Relaxed point defects in Ag4Bi2O5 (Pnna)

Each is one defect in a periodic cell, named by the atoms that it adds and removes. Nearby atoms may have rearranged, and its site needn't be the most stable one. Unless it was free, the lattice is the bulk crystal's, which may come from another functional.

One O vacancy (Ag32Bi16O39, charge +2), loosely relaxed in r2SCAN:
87
Lattice="0 5.8357 -8.7299 0 -5.8357 -8.7299 -14.2857 0 0" pbc="T T T"
Ag -10.658 -0.053 -16.962
Ag -5.923 -0.1 -16.163
Ag -1.048 0.189 -16.034
Ag -3.598 1.474 -15.2
Bi -12.479 -0.186 -14.31
O -6.469 0.333 -14.195
O -12.629 -2.268 -14.03
O -0.351 -0.094 -13.984
Bi -8.676 0.04 -13.939
O -8.798 2.143 -13.83
O -3.443 -0.035 -13.576
O -10.856 -0.047 -12.683
Ag -3.548 -2.91 -12.557
Ag -3.523 2.935 -12.496
O -5.505 -2.187 -12.401
Bi -1.696 -0.004 -12.332
O -1.601 2.093 -12.295
Bi -5.636 -0.087 -12.247
Ag -13.243 -2.643 -11.975
O -7.822 -0.364 -12.023
Ag -8.271 2.854 -11.87
Ag -8.323 -3.027 -11.839
Ag -13.151 2.944 -11.792
Ag -10.768 -1.442 -11.007
Ag -10.787 1.415 -10.985
Ag -10.65 4.356 -10.917
Ag -13.5 -0.007 -9.985
Ag -8.346 0.044 -10.032
O -13.762 -2.256 -9.948
O -13.617 2.219 -9.886
O -7.744 3.272 -9.876
O -7.837 -2.584 -9.847
O -5.546 -0.792 -9.559
Bi -1.611 2.846 -9.478
Bi -5.53 2.996 -9.534
O -10.79 -2.854 -9.356
Bi -5.65 -2.913 -9.432
Bi -1.757 -2.871 -9.403
O -1.683 0.72 -9.399
O -5.399 5.106 -9.391
O -1.508 -4.986 -9.318
Ag -3.623 -0.029 -9.315
O -10.712 2.884 -9.304
O -3.503 2.914 -8.221
O -3.646 -2.912 -8.126
Bi -12.768 -2.757 -8.101
Ag -10.699 0.018 -8.103
O -8.746 0.762 -8.074
O -8.775 -5.031 -8.029
Bi -8.794 -2.909 -7.983
Bi -12.626 2.753 -8.016
Bi -8.68 2.872 -8.011
O -12.568 4.934 -7.937
O -12.59 -0.719 -7.672
O -6.467 2.6 -7.651
O -0.534 3.235 -7.684
O -6.596 -3.083 -7.553
O -0.706 -2.59 -7.606
Ag -6.035 -0.029 -7.562
Ag -1.17 0.039 -7.407
Ag -3.624 1.45 -6.576
Ag -3.601 -1.447 -6.498
Ag -3.459 4.358 -6.549
Ag -1.093 2.761 -5.722
Ag -1.122 -2.959 -5.552
Ag -5.987 2.982 -5.648
Ag -6.023 -2.855 -5.532
O -6.504 0.261 -5.51
O -0.658 -0.366 -5.396
Bi -12.716 -0.081 -5.064
Bi -8.718 -0.012 -5.118
O -8.741 2.111 -5.087
O -12.694 -2.206 -5.001
Ag -10.694 2.812 -4.997
Ag -10.751 -2.961 -4.935
O -3.581 0.032 -4.899
O -10.705 -0.017 -3.791
O -1.585 2.202 -3.725
O -5.449 -2.124 -3.578
Bi -5.547 0.001 -3.637
Bi -1.609 0.08 -3.553
O -7.766 -0.347 -3.255
O -13.681 0.25 -3.133
Ag -10.81 1.464 -2.195
Ag -8.269 0.108 -1.27
Ag -13.155 -0.204 -1.172
Ag -3.442 0.007 -0.484

One O vacancy (Ag32Bi16O39, charge +1, atomic moments summing to 0.8 μB), loosely relaxed in r2SCAN:
87
Lattice="0 5.8357 -8.7299 0 -5.8357 -8.7299 -14.2857 0 0" pbc="T T T"
Ag -10.804 0.02 -16.894
Ag -5.966 -0.092 -16.165
Ag -1.023 0.084 -16.078
Ag -3.604 1.436 -15.235
O -6.491 0.329 -14.175
O -12.549 -2.127 -14.007
O -0.613 -0.358 -14.025
Bi -8.719 0.008 -13.874
O -8.804 2.13 -13.829
O -3.579 -0.061 -13.615
Bi -12.68 -0.041 -13.549
Ag -3.616 -2.936 -12.553
O -10.598 -0.024 -12.492
Ag -3.523 2.92 -12.523
O -5.557 -2.196 -12.395
Bi -1.845 -0.071 -12.357
O -1.621 2.028 -12.353
Bi -5.631 -0.086 -12.26
Ag -13.198 -2.774 -11.994
O -7.791 -0.346 -11.97
Ag -8.254 2.875 -11.884
Ag -8.284 -3.018 -11.818
Ag -13.122 2.99 -11.773
Ag -10.659 -1.466 -10.893
Ag -10.681 1.458 -10.888
Ag -13.321 -0.043 -10.374
O -13.791 -2.502 -9.956
Ag -8.274 0.041 -9.949
O -13.601 2.296 -9.859
O -7.741 3.275 -9.879
O -7.832 -2.598 -9.807
O -5.528 -0.811 -9.485
Bi -1.576 2.8 -9.509
Bi -5.518 2.968 -9.533
Bi -5.63 -2.934 -9.416
Bi -1.72 -2.898 -9.432
O -1.638 0.677 -9.447
O -5.396 5.083 -9.388
O -1.505 -5.012 -9.335
O -10.78 -2.902 -9.311
Ag -3.59 -0.055 -9.291
O -10.677 2.93 -9.284
O -3.513 2.863 -8.251
O -12.718 5.032 -8.187
O -3.658 -2.931 -8.119
Bi -12.785 -2.75 -8.09
Ag -10.74 0.062 -8.145
O -8.858 -5.07 -8.008
O -8.783 0.799 -8.015
Bi -12.661 2.929 -7.981
Bi -8.695 2.919 -8.006
Bi -8.801 -2.955 -7.949
O -12.668 -0.665 -7.898
O -6.463 2.579 -7.664
O -0.592 3.227 -7.678
O -0.725 -2.573 -7.6
O -6.59 -3.207 -7.547
Ag -5.999 -0.046 -7.514
Ag -1.123 0.015 -7.458
Ag -3.579 1.428 -6.574
Ag -3.507 4.332 -6.596
Ag -3.563 -1.467 -6.491
Ag -1.122 2.819 -5.69
Ag -5.998 2.972 -5.658
Ag -1.124 -3.043 -5.584
Ag -6.02 -2.869 -5.542
O -6.462 0.304 -5.484
O -0.616 -0.366 -5.441
Bi -12.682 -0.03 -5.149
Bi -8.692 0.028 -5.115
O -8.717 2.14 -5.075
O -12.676 -2.153 -4.986
Ag -10.648 2.908 -5.003
Ag -10.743 -2.944 -4.935
O -3.535 0.014 -4.874
O -10.689 0 -3.851
O -1.654 2.21 -3.712
O -5.447 -2.122 -3.6
Bi -5.532 0 -3.604
Bi -1.568 0.093 -3.611
O -13.626 0.544 -3.282
O -7.749 -0.304 -3.24
Ag -10.632 -1.447 -2.2
Ag -10.774 1.465 -2.217
Ag -13.16 -0.126 -1.384
Ag -8.298 0.085 -1.242
Ag -3.439 -0.009 -0.494

One Ag vacancy (Ag31Bi16O40, charge -1), loosely relaxed in r2SCAN:
87
Lattice="0 5.8357 -8.7299 0 -5.8357 -8.7299 -14.2857 0 0" pbc="T T T"
Ag -6.043 -0.026 -16.266
Ag -1.1 0.026 -16.27
O -0.635 -0.325 -14.234
O -6.499 0.332 -14.231
Bi -12.692 -0.018 -13.919
Bi -8.73 0.013 -13.908
O -12.643 -2.138 -13.84
O -8.785 2.132 -13.84
O -3.573 -0.001 -13.634
O -10.707 -0.001 -12.607
Ag -3.57 -2.92 -12.523
Ag -3.568 2.919 -12.524
O -5.503 -2.143 -12.382
Bi -5.568 -0.022 -12.359
Bi -1.571 0.023 -12.364
O -1.633 2.144 -12.386
O -7.784 -0.328 -12.012
O -13.642 0.324 -12.02
Ag -13.148 -2.834 -11.873
Ag -8.284 2.838 -11.874
Ag -8.276 -2.984 -11.837
Ag -13.152 2.983 -11.836
Ag -10.682 -1.454 -10.943
Ag -10.745 1.456 -10.942
Ag -13.134 -0.05 -10.002
Ag -8.295 0.049 -9.993
O -13.665 -3.205 -9.871
O -7.768 3.203 -9.87
O -7.782 -2.61 -9.825
O -13.651 2.618 -9.824
O -1.657 -5.041 -9.482
Bi -5.572 -2.872 -9.471
Bi -1.597 -2.921 -9.476
Bi -5.551 2.92 -9.474
Bi -1.572 2.871 -9.469
O -5.491 5.038 -9.48
O -5.513 -0.75 -9.449
O -1.623 0.747 -9.444
O -10.726 -2.933 -9.308
Ag -3.568 -0.001 -9.289
O -10.701 2.934 -9.301
O -3.566 -2.899 -8.181
Ag -10.718 0.001 -8.183
O -3.582 2.898 -8.181
O -8.71 -5.135 -7.971
Bi -8.76 -3.054 -7.953
Bi -12.656 -2.929 -8.022
O -12.637 -0.802 -8.045
O -8.798 0.804 -8.035
Bi -8.769 2.93 -8.02
Bi -12.669 3.058 -7.956
O -12.715 5.139 -7.957
O -6.489 -3.184 -7.592
O -0.616 -2.614 -7.622
O -6.525 2.611 -7.616
O -0.653 3.187 -7.593
Ag -6.008 -0.047 -7.472
Ag -1.129 0.049 -7.466
Ag -3.589 -4.385 -6.56
Ag -3.552 4.382 -6.559
Ag -3.538 -1.453 -6.518
Ag -3.603 1.451 -6.518
Ag -1.125 -2.988 -5.622
Ag -5.992 -2.844 -5.587
Ag -1.148 2.838 -5.59
Ag -6.014 2.985 -5.616
O -6.499 0.317 -5.454
O -0.64 -0.313 -5.449
O -12.653 -2.146 -5.077
Bi -12.695 -0.027 -5.111
Bi -8.73 0.022 -5.12
O -8.773 2.14 -5.077
Ag -10.721 -2.929 -4.934
O -3.574 -0.001 -4.853
Ag -10.707 2.924 -4.934
O -10.711 -0.001 -3.847
O -5.506 -2.146 -3.615
Bi -5.57 -0.026 -3.57
Bi -1.573 0.024 -3.566
O -1.631 2.146 -3.617
O -7.804 -0.31 -3.229
O -13.626 0.291 -3.223
Ag -10.689 -1.455 -2.2
Ag -10.744 1.455 -2.204
Ag -13.076 -0.042 -1.2
Ag -8.351 0.045 -1.213
Ag -3.574 0 -0.569

One Bi vacancy (Ag32Bi15O40, charge -3), relaxed in r2SCAN:
87
Lattice="0 5.8357 -8.7299 0 -5.8357 -8.7299 -14.2857 0 0" pbc="T T T"
Ag -10.794 0.119 -16.797
Ag -6.034 -0.026 -16.261
Ag -1.114 0.1 -16.165
Ag -3.55 -1.462 -15.259
Ag -3.604 1.448 -15.292
O -0.688 -0.379 -14.164
O -6.559 0.302 -14.242
O -12.618 -2.165 -13.891
Bi -12.765 -0.045 -13.86
Bi -8.802 0.034 -13.883
O -8.848 2.144 -13.761
O -3.639 0.003 -13.63
O -10.743 -0.032 -12.57
Ag -3.454 2.908 -12.601
Ag -3.596 -2.959 -12.506
O -1.495 2.14 -12.483
O -5.517 -2.136 -12.407
Bi -5.587 -0.02 -12.383
Bi -1.584 0.032 -12.253
Ag -13.164 -2.884 -11.955
O -7.823 -0.356 -12.034
Ag -8.256 -2.976 -11.875
O -13.688 -0.046 -11.884
Ag -8.326 2.814 -11.805
Ag -13.131 3.119 -11.802
Ag -10.742 -1.455 -10.898
Ag -10.803 1.455 -10.929
Ag -10.699 4.398 -10.823
O -13.653 -3.394 -10.032
Ag -8.322 0.006 -10.022
O -7.706 -2.559 -9.877
Ag -13.17 -0.007 -9.836
O -13.648 2.816 -9.808
O -7.749 3.197 -9.826
O -1.68 0.9 -9.676
Bi -1.349 -2.962 -9.565
Bi -5.499 -2.92 -9.463
O -5.462 -0.792 -9.457
Bi -5.52 2.916 -9.48
Bi -1.558 2.999 -9.455
O -5.481 5.034 -9.469
O -1.61 -5.11 -9.407
O -10.525 -2.938 -9.388
Ag -3.542 0.017 -9.331
O -10.665 2.891 -9.243
O -3.657 -2.952 -8.193
O -3.571 2.92 -8.181
Bi -8.799 -2.893 -8.08
Ag -10.792 0.131 -8.123
O -8.811 -5.03 -8.001
O -8.73 0.688 -8.037
Bi -8.726 2.812 -7.97
Bi -12.704 2.929 -7.879
O -12.834 0.416 -7.778
O -0.739 -2.405 -7.658
Ag -1.042 -0.122 -7.731
O -12.687 5.173 -7.741
O -6.521 -3.282 -7.641
O -6.467 2.541 -7.622
Ag -5.98 -0.109 -7.483
O -0.663 3.092 -7.548
Ag -3.468 -1.485 -6.609
Ag -3.551 1.42 -6.584
Ag -1.029 -3.081 -5.755
Ag -5.978 -2.862 -5.656
Ag -5.989 2.94 -5.62
O -0.674 -0.066 -5.518
O -6.508 0.259 -5.474
Ag -1.17 2.817 -5.52
Bi -12.771 -0.055 -5.151
O -12.728 -2.177 -5.102
Bi -8.754 -0.051 -5.054
O -8.763 2.071 -5.098
Ag -10.803 -2.937 -4.97
O -3.587 -0.04 -4.962
Ag -10.692 2.883 -4.94
O -10.647 -0.03 -3.769
O -5.42 -2.197 -3.678
Bi -5.505 -0.076 -3.64
Bi -1.565 -0.054 -3.605
O -1.692 2.065 -3.566
O -7.728 -0.375 -3.217
O -13.68 -0.045 -3.186
Ag -10.717 1.456 -2.198
Ag -8.281 0.036 -1.21
Ag -13.146 0.211 -1.017
Ag -3.557 0.018 -0.55

One Bi vacancy (Ag32Bi15O40, charge -2, atomic moments summing to 0.9 μB), loosely relaxed in r2SCAN:
87
Lattice="0 5.8357 -8.7299 0 -5.8357 -8.7299 -14.2857 0 0" pbc="T T T"
Ag -10.814 0.176 -16.836
Ag -6.036 -0.035 -16.266
Ag -1.123 0.067 -16.116
Ag -3.565 -1.462 -15.257
O -6.562 0.308 -14.25
O -0.685 -0.397 -14.124
Bi -8.792 0.047 -13.889
O -12.627 -2.156 -13.824
Bi -12.763 -0.039 -13.761
O -8.839 2.155 -13.772
O -3.637 0.012 -13.63
Ag -3.455 2.901 -12.609
Ag -3.607 -2.947 -12.511
O -10.752 -0.023 -12.541
O -1.496 2.125 -12.49
O -5.526 -2.129 -12.411
Bi -5.599 -0.012 -12.383
Bi -1.631 0.02 -12.255
O -7.827 -0.342 -12.033
Ag -8.239 -2.97 -11.896
Ag -13.146 -2.901 -11.862
O -13.708 -0.097 -11.836
Ag -8.312 2.816 -11.815
Ag -13.126 3.111 -11.808
Ag -10.716 -1.449 -10.883
Ag -10.776 1.462 -10.917
Ag -10.671 4.387 -10.83
O -13.624 -3.602 -9.967
Ag -8.308 0.006 -10.013
O -7.684 -2.579 -9.894
Ag -13.179 0.084 -9.815
O -13.654 2.837 -9.818
O -7.759 3.188 -9.826
O -1.665 0.886 -9.636
Bi -1.372 -3.016 -9.504
Bi -5.484 -2.922 -9.494
O -5.452 -0.795 -9.46
Bi -5.536 2.906 -9.49
O -5.499 5.027 -9.481
O -1.62 -5.151 -9.359
O -10.504 -2.937 -9.389
Bi -1.588 2.987 -9.446
Ag -3.537 0.014 -9.329
O -10.676 2.891 -9.24
O -3.581 -2.959 -8.239
O -3.578 2.92 -8.184
Bi -8.769 -2.89 -8.085
Ag -10.805 0.178 -8.109
O -8.816 -5.026 -7.986
O -8.735 0.684 -8.028
Bi -8.721 2.812 -7.957
Bi -12.711 2.985 -7.891
O -12.74 5.262 -7.935
O -12.845 0.538 -7.762
O -6.478 -3.285 -7.659
O -0.674 -2.39 -7.66
Ag -1.053 -0.079 -7.685
O -6.47 2.534 -7.622
O -0.664 3.129 -7.554
Ag -5.98 -0.118 -7.487
Ag -3.589 -4.386 -6.576
Ag -3.457 -1.495 -6.63
Ag -3.56 1.422 -6.591
Ag -1.008 -3.083 -5.759
Ag -5.96 -2.868 -5.67
Ag -5.996 2.945 -5.623
O -0.65 -0.101 -5.515
O -6.511 0.251 -5.479
Ag -1.177 2.825 -5.529
Bi -12.746 -0.047 -5.156
O -12.719 -2.165 -5.088
Bi -8.745 -0.05 -5.062
O -8.775 2.071 -5.109
Ag -10.791 -2.929 -4.974
O -3.579 -0.045 -4.98
Ag -10.699 2.885 -4.931
O -10.662 -0.033 -3.766
O -5.422 -2.206 -3.688
Bi -1.632 -0.047 -3.655
Bi -5.527 -0.088 -3.636
O -1.707 2.067 -3.58
O -7.733 -0.369 -3.211
O -13.712 0.045 -3.205
Ag -10.676 1.454 -2.198
Ag -8.271 0.027 -1.191
Ag -13.218 0.065 -1.173
Ag -3.573 -0.01 -0.544

One interstitial O atom (Ag32Bi16O41, charge -2), loosely relaxed in r2SCAN:
89
Lattice="0 5.8357 -8.7299 0 -5.8357 -8.7299 -14.2857 0 0" pbc="T T T"
Ag -10.701 -0.052 -16.849
Ag -6.007 -0.059 -16.184
Ag -1.1 0.111 -16.172
Ag -3.491 -1.452 -15.278
O -6.479 0.365 -14.181
O -0.733 -0.619 -14.145
Bi -12.822 -0.209 -14.028
Bi -8.756 0.023 -13.787
O -8.781 2.145 -13.815
O -3.564 0.004 -13.623
Ag -3.591 2.916 -12.568
Ag -3.555 -2.943 -12.541
O -10.594 0.025 -12.507
O -5.477 -2.132 -12.4
O -1.672 2.141 -12.384
Bi -5.513 -0.01 -12.341
Bi -1.572 0.018 -12.286
O -13.684 0.4 -12.065
O -7.723 -0.305 -11.951
Ag -13.149 2.919 -12.037
Ag -8.27 -2.939 -11.884
Ag -8.289 2.886 -11.858
Ag -13.161 -2.919 -11.763
Ag -10.71 -4.387 -10.892
Ag -10.676 -1.459 -10.912
Ag -10.709 1.469 -10.933
Ag -13.16 0.004 -10.064
O -13.681 2.773 -9.958
O -7.723 -2.612 -9.872
Ag -8.271 0.02 -9.938
O -13.687 -3.316 -9.762
O -7.783 3.231 -9.84
Bi -5.513 -2.908 -9.482
Bi -1.575 -2.936 -9.541
O -1.648 0.839 -9.511
Bi -5.554 2.936 -9.474
Bi -1.598 2.953 -9.535
O -1.673 -5.059 -9.44
O -5.476 -0.786 -9.425
O -5.527 5.054 -9.429
O -10.594 -2.943 -9.318
Ag -3.554 0.025 -9.284
O -10.699 2.895 -9.292
O -3.564 -2.921 -8.201
O -3.599 2.925 -8.202
Ag -10.792 0.092 -8.125
O -8.782 -5.063 -8.01
Bi -8.757 -2.941 -8.036
O -12.815 -0.352 -7.993
O -8.798 0.751 -7.982
Bi -12.74 2.812 -8.046
Bi -8.753 2.877 -7.979
O -12.578 4.916 -7.887
Bi -12.823 -2.706 -7.799
O -0.735 -2.297 -7.682
O -0.657 3.154 -7.658
O -6.48 -3.282 -7.643
O -6.517 2.573 -7.618
Ag -5.985 -0.084 -7.464
Ag -1.116 0.137 -7.497
O -13.564 -4.375 -6.548
Ag -3.581 -4.376 -6.546
Ag -3.49 -1.466 -6.547
Ag -3.576 1.459 -6.548
Ag -1.098 -3.027 -5.653
Ag -6.007 -2.858 -5.639
Ag -1.117 2.783 -5.599
Ag -5.986 3.002 -5.631
O -6.516 0.344 -5.478
O -0.656 -0.236 -5.437
O -12.577 -1.995 -5.21
Bi -8.752 0.041 -5.116
Bi -12.738 0.108 -5.05
O -8.796 2.166 -5.111
O -12.812 3.275 -5.102
Ag -10.7 -2.865 -4.977
Ag -10.79 2.828 -4.969
O -3.598 -0.007 -4.894
O -10.698 0.023 -3.803
O -5.526 -2.136 -3.664
Bi -5.553 -0.018 -3.621
Bi -1.598 -0.035 -3.559
O -1.649 2.079 -3.586
O -7.781 -0.313 -3.254
O -13.68 0.149 -3.138
Ag -10.74 -1.459 -2.183
Ag -8.289 0.031 -1.236
Ag -13.15 -0.003 -1.06
Ag -3.592 0.003 -0.526

One interstitial O atom (Ag32Bi16O41, charge -1, atomic moments summing to 0.9 μB), loosely relaxed in r2SCAN:
89
Lattice="0 5.8357 -8.7299 0 -5.8357 -8.7299 -14.2857 0 0" pbc="T T T"
Ag -10.693 -0.05 -16.851
Ag -6.008 -0.058 -16.196
Ag -1.094 0.062 -16.134
Ag -3.507 -1.457 -15.274
O -6.483 0.354 -14.191
O -0.715 -0.641 -14.134
Bi -12.792 -0.192 -13.992
O -12.773 -2.43 -13.775
Bi -8.748 0.019 -13.807
O -8.779 2.14 -13.812
O -3.558 0.006 -13.629
Ag -3.579 2.922 -12.58
Ag -3.549 -2.939 -12.54
O -10.624 0.005 -12.534
O -1.652 2.145 -12.453
O -5.474 -2.137 -12.399
Bi -5.528 -0.017 -12.343
Bi -1.592 0.027 -12.303
O -13.68 0.41 -12.078
O -7.736 -0.312 -11.96
Ag -13.146 2.907 -12.04
Ag -8.271 -2.954 -11.873
Ag -8.288 2.877 -11.856
Ag -13.163 -2.878 -11.735
Ag -10.72 1.462 -10.951
Ag -10.72 -4.38 -10.873
Ag -10.661 -1.459 -10.912
Ag -13.163 -0.039 -10.091
Ag -8.271 0.037 -9.951
O -13.683 2.77 -9.96
O -7.737 -2.605 -9.864
O -7.784 3.237 -9.842
O -13.68 -3.326 -9.747
Bi -5.528 -2.901 -9.481
Bi -1.592 -2.944 -9.523
O -1.634 0.829 -9.487
Bi -5.559 2.94 -9.476
Bi -1.606 2.943 -9.527
O -1.651 -5.061 -9.372
O -5.474 -0.78 -9.426
O -5.513 5.058 -9.438
O -10.625 -2.923 -9.289
Ag -3.549 0.021 -9.285
O -10.714 2.893 -9.301
O -3.558 -2.924 -8.196
Ag -10.772 0.064 -8.156
O -3.593 2.928 -8.197
O -12.774 -0.487 -8.051
Bi -12.727 2.829 -8.069
O -8.779 -5.057 -8.013
Bi -8.749 -2.937 -8.017
O -8.799 0.757 -7.993
Bi -8.747 2.88 -7.98
O -12.573 4.928 -7.872
Bi -12.793 -2.725 -7.833
O -0.716 -2.275 -7.692
O -0.653 3.205 -7.664
O -6.483 -3.271 -7.634
O -6.52 2.582 -7.616
Ag -5.989 -0.08 -7.467
Ag -1.114 0.152 -7.473
Ag -3.507 -1.46 -6.551
O -13.74 -4.377 -6.549
Ag -3.594 -4.376 -6.547
Ag -3.589 1.459 -6.548
Ag -1.094 -2.979 -5.691
Ag -6.009 -2.86 -5.628
Ag -1.115 2.767 -5.623
Ag -5.989 2.998 -5.628
O -6.52 0.336 -5.48
O -0.653 -0.286 -5.431
O -12.573 -2.009 -5.223
Bi -8.747 0.039 -5.115
O -8.798 2.161 -5.101
Ag -10.692 -2.867 -4.974
Bi -12.726 0.09 -5.026
O -3.594 -0.009 -4.899
Ag -10.771 2.855 -4.939
O -10.714 0.025 -3.794
O -5.513 -2.139 -3.657
Bi -5.559 -0.021 -3.619
Bi -1.606 -0.026 -3.568
O -1.634 2.089 -3.609
O -7.784 -0.319 -3.253
O -13.683 0.149 -3.135
Ag -10.739 -1.459 -2.182
Ag -8.288 0.042 -1.239
Ag -13.146 0.01 -1.055
Ag -3.579 -0.004 -0.515

One interstitial Ag atom (Ag33Bi16O40, charge +1), relaxed in r2SCAN:
89
Lattice="0 5.8357 -8.7299 0 -5.8357 -8.7299 -14.2857 0 0" pbc="T T T"
Ag -10.72 0.069 -16.902
Ag -1.086 0.134 -16.249
Ag -3.424 -1.425 -15.311
O -6.446 0.379 -14.362
O -0.622 -0.298 -14.249
O -12.632 -2.121 -13.882
Bi -12.693 0.002 -13.898
Bi -8.775 0.132 -13.903
O -8.732 2.237 -13.772
O -3.563 0.073 -13.74
O -10.697 0.041 -12.616
Ag -3.538 2.886 -12.608
Ag -3.449 -2.794 -12.534
Bi -5.517 0.191 -12.45
Bi -1.567 0.076 -12.389
O -1.579 2.195 -12.431
O -5.322 -1.912 -12.171
O -7.723 -0.25 -12.105
O -13.645 0.314 -12.014
Ag -8.377 -2.956 -11.863
Ag -13.146 -2.837 -11.914
Ag -13.147 2.995 -11.885
Ag -8.272 2.835 -11.756
Ag -10.712 -1.415 -10.971
Ag -10.786 -4.358 -10.924
Ag -10.763 1.48 -10.931
Ag -10.713 4.374 -10.885
Ag -8.266 0.133 -10.103
Ag -13.151 -0.036 -10.002
O -13.621 -3.168 -9.892
O -7.789 -2.421 -9.934
O -13.657 2.683 -9.868
O -7.744 3.251 -9.755
Bi -5.526 -2.61 -9.686
O -5.335 4.897 -9.698
O -1.576 -5.001 -9.481
Bi -1.57 -2.879 -9.549
O -1.584 0.787 -9.456
Bi -1.578 2.906 -9.503
O -5.541 -0.525 -9.393
Bi -5.53 2.79 -9.431
O -10.693 -2.861 -9.312
Ag -3.542 0.091 -9.272
O -10.708 2.917 -9.244
Ag -6.087 -5.254 -8.302
O -3.56 -2.812 -8.304
Ag -10.693 0.006 -8.197
Bi -8.756 -2.806 -8.075
O -8.737 0.729 -8.088
O -3.577 2.908 -8.15
O -8.801 -4.932 -8.042
Bi -12.702 -2.838 -8.01
O -12.638 -0.718 -8.031
Bi -8.787 2.833 -7.957
Bi -12.712 2.968 -7.98
O -12.632 5.09 -7.988
O -6.494 -3.162 -7.773
O -0.625 -2.528 -7.675
O -0.644 3.295 -7.64
Ag -1.109 0.101 -7.478
O -6.456 2.577 -7.52
Ag -6.005 -0.042 -7.366
Ag -3.601 -4.324 -6.698
Ag -3.501 -1.424 -6.579
Ag -6.275 4.392 -6.572
Ag -3.6 1.474 -6.459
Ag -6.001 -2.799 -5.771
Ag -1.12 -2.958 -5.682
Ag -1.092 2.842 -5.643
O -0.605 -0.313 -5.482
O -6.49 0.312 -5.357
O -12.63 -2.145 -5.124
Bi -12.687 -0.024 -5.128
O -8.801 2.064 -5.065
Bi -8.746 -0.062 -5.038
Ag -10.721 2.898 -4.956
Ag -10.689 -2.875 -4.941
O -3.551 -0.039 -4.854
Ag -6.104 2.399 -4.803
O -10.687 -0.016 -3.809
O -5.536 -2.329 -3.746
O -1.567 2.147 -3.678
Bi -1.562 0.026 -3.614
Bi -5.513 -0.242 -3.45
O -13.614 0.309 -3.252
O -7.768 -0.424 -3.183
Ag -13.149 -0.032 -1.228
Ag -8.364 0.071 -1.239
Ag -3.456 -0.063 -0.623

One interstitial Bi atom (Ag32Bi17O40, charge +3), loosely relaxed in r2SCAN:
89
Lattice="0 5.8357 -8.7299 0 -5.8357 -8.7299 -14.2857 0 0" pbc="T T T"
Ag -10.69 -0.086 -16.901
Ag -6.362 -0.501 -16.448
Ag -4.943 1.332 -15.091
O -0.724 0.488 -14.562
O -6.657 -0.241 -14.306
O -12.722 -2.116 -13.901
Bi -8.834 -0.087 -13.901
Bi -12.614 0.004 -13.876
O -3.707 -0.023 -13.879
O -8.737 2.046 -13.881
Bi -1.664 -0.04 -12.697
Ag -3.563 -2.877 -12.527
O -10.808 -0.031 -12.538
Ag -3.722 2.938 -12.543
Bi -5.721 -0.192 -12.353
O -5.56 -2.29 -12.287
O -1.89 2.004 -12.197
O -13.783 0.142 -12.146
O -7.892 -0.376 -11.986
Ag -13.074 -2.85 -11.878
Ag -8.221 2.739 -11.929
Ag -8.303 -2.991 -11.807
Ag -12.903 3.003 -11.701
Ag -10.677 -1.507 -10.868
Ag -10.671 1.389 -10.895
Ag -10.507 4.347 -10.901
Ag -10.708 -4.386 -10.849
Ag -13.188 -0.169 -10.121
Ag -8.284 -0.035 -9.93
O -7.709 3.125 -9.946
O -13.574 -3.269 -9.821
O -7.725 -2.721 -9.775
O -13.525 2.336 -9.835
Bi -1.374 -2.635 -9.718
Bi -5.475 2.864 -9.658
O -5.443 5 -9.673
O -5.621 -0.696 -9.565
Bi -1.504 2.635 -9.597
Bi -5.503 -2.813 -9.489
Ag -3.631 -0.012 -9.373
O -1.602 0.535 -9.397
O -10.617 2.854 -9.278
O -10.661 -2.967 -9.159
O -1.849 -4.673 -8.941
O -3.452 -2.466 -8.255
O -3.488 2.921 -8.334
Ag -10.678 -0.04 -8.16
O -12.631 -0.798 -8.113
O -12.604 4.897 -8.092
Bi -12.601 -2.892 -7.954
O -8.731 0.722 -7.952
Bi -12.555 2.768 -7.988
Bi -8.632 2.843 -8.036
Ag -0.794 5.216 -7.977
O -8.76 -5.127 -7.901
Bi -8.691 -3.004 -7.905
O -6.384 2.563 -7.733
O -0.671 -2.549 -7.627
O -0.539 3.019 -7.643
O -6.352 -3.228 -7.536
Ag -6.046 0.081 -7.549
Ag -1.113 0.035 -7.37
Bi -2.219 -3.878 -6.879
Ag -3.57 4.386 -6.741
Ag -3.555 1.575 -6.577
Ag -3.633 -1.192 -6.493
Ag -6.222 -2.27 -5.636
Ag -1.065 2.779 -5.626
Ag -5.981 2.893 -5.637
O -0.618 -0.368 -5.36
O -6.484 0.348 -5.449
Bi -8.709 0.102 -5.107
O -8.811 2.212 -5.093
O -12.579 -2.101 -4.965
Bi -12.599 0.032 -5.008
Ag -10.76 2.951 -4.972
Ag -10.639 -2.925 -4.912
Ag -0.748 -2.526 -4.777
O -3.513 0.188 -4.816
O -10.704 0.011 -3.777
O -5.565 -1.966 -3.624
O -1.562 2.296 -3.577
Bi -5.593 0.142 -3.481
Bi -1.626 0.164 -3.549
O -7.783 -0.087 -3.196
O -13.633 0.406 -3.199
Ag -13.041 -0.187 -1.301
Ag -8.275 0.067 -1.172
Ag -3.619 0.067 -0.548
